Relaxed structures: P3121 GeO2(10-11) on P42/mnm TiO2(100)

2 cells of GeO2(10-11) on 5 of TiO2(100), with [11-2-3] along [012]; the film is strained by −0.1% and −2.7% in the plane and +0.8% along its normal. The learned potential PET-MAD placed the film on the substrate, for up to three pairs of terminations. DFT then relaxed up to 6 Å on each side of the interface, with the rest of the substrate held and the rest of the film rigid, and the same atoms of each slab alone.

The strained slab of P3121 GeO2(10-11) alone (36 Ge and 72 O atoms), relaxed in r2SCAN+rVV10:
108
Lattice="-5.9148 4.5875 0 -2.9574 -9.175 0 0 0 33.6" pbc="T T F"
O -7.068 -3.976 6.949
O -5.979 0.481 7.474
O -4.519 -2.664 7.653
O -3.095 1.949 7.748
O -3.382 -5.554 7.936
Ge -6.183 -3.222 8.102
Ge -1.616 -4.975 8.26
O -2.37 -1.006 8.312
Ge -4.73 1.44 8.311
Ge -4.516 -6.779 8.582
O -3.433 -8.178 8.739
Ge -3.31 -2.414 8.816
O -6.777 -1.733 8.997
Ge -0.859 -0.632 9.04
O -5.404 2.939 9.011
O -2.03 -3.555 9.151
O -5.768 -4.035 9.669
O -4.366 0.545 9.792
O -5.059 -6.68 10.278
O -3.805 -2.135 10.482
O -1.246 -0.867 11.022
O -2.751 -5.451 11.129
Ge -6.217 -3.521 11.254
Ge -4.77 1.041 11.398
O -7.958 -3.781 11.559
Ge -4.353 -5.91 11.664
Ge -2.918 -1.328 11.704
O -6.47 0.821 11.73
O -6.018 -1.91 11.903
O -4.502 2.69 11.892
Ge -7.247 -0.696 12.104
Ge -5.692 3.925 12.127
O -5.233 -4.534 12.296
O -3.634 0.113 12.36
O -4.274 -7.009 13.039
O -2.795 -2.422 13.039
O -1.89 -5.304 13.753
O -0.411 -0.716 13.753
O -7.035 -3.941 14.542
O -5.556 0.646 14.542
Ge -4.655 -6.653 14.711
Ge -3.177 -2.066 14.711
O -4.88 -2.288 15.03
O -3.401 2.3 15.03
Ge -8.601 -4.459 15.114
Ge -7.122 0.129 15.114
O -4.381 -5.007 15.204
O -2.902 -0.42 15.204
Ge -5.602 -3.794 15.517
Ge -4.123 0.794 15.517
O -3.621 -7.676 15.671
O -2.142 -3.088 15.671
O -7.032 -0.961 16.473
O -5.554 3.627 16.473
O -6.127 -3.843 17.187
O -4.649 0.745 17.187
O -5.357 -7.068 17.976
O -3.879 -2.481 17.976
Ge -7.414 -0.605 18.145
Ge -5.935 3.983 18.145
O -3.202 -5.415 18.464
Ge -5.445 -2.998 18.547
O -1.724 -0.827 18.464
Ge -3.966 1.589 18.547
O -2.703 -8.134 18.637
O -1.225 -3.546 18.637
Ge -3.925 -6.92 18.951
Ge -2.446 -2.333 18.951
O -6.38 -1.628 19.104
O -4.901 2.96 19.104
O -5.355 -4.088 19.906
O -3.877 0.5 19.906
O -4.45 -6.97 20.62
O -2.971 -2.382 20.62
O -2.201 -5.607 21.409
O -0.723 -1.02 21.409
Ge -5.782 -3.733 21.549
Ge -4.303 0.855 21.549
O -7.457 -4.041 21.807
O -5.978 0.547 21.807
Ge -3.703 -6.226 21.992
Ge -2.224 -1.638 21.992
O -5.476 -2.127 22.124
O -3.997 2.461 22.124
Ge -6.712 -0.894 22.464
Ge -5.234 3.693 22.464
O -4.72 -4.794 22.628
O -3.242 -0.206 22.628
O -3.63 -7.427 23.216
O -2.152 -2.839 23.216
O -7.415 -1.025 24.033
O -5.937 3.562 24.033
O -6.676 -4.367 24.526
O -5.197 0.221 24.526
Ge -4.986 -4.418 24.585
Ge -3.507 0.17 24.585
Ge -4 -7.258 24.941
O -4.267 -2.897 24.882
Ge -2.522 -2.67 24.941
O -2.789 1.691 24.882
O -3.972 -5.565 25.377
O -2.493 -0.977 25.377
Ge -8.031 -5.079 25.547
Ge -6.552 -0.491 25.547
O -3.04 -8.202 25.973
O -1.562 -3.615 25.973
O -6.209 -1.606 26.707
O -4.73 2.981 26.707
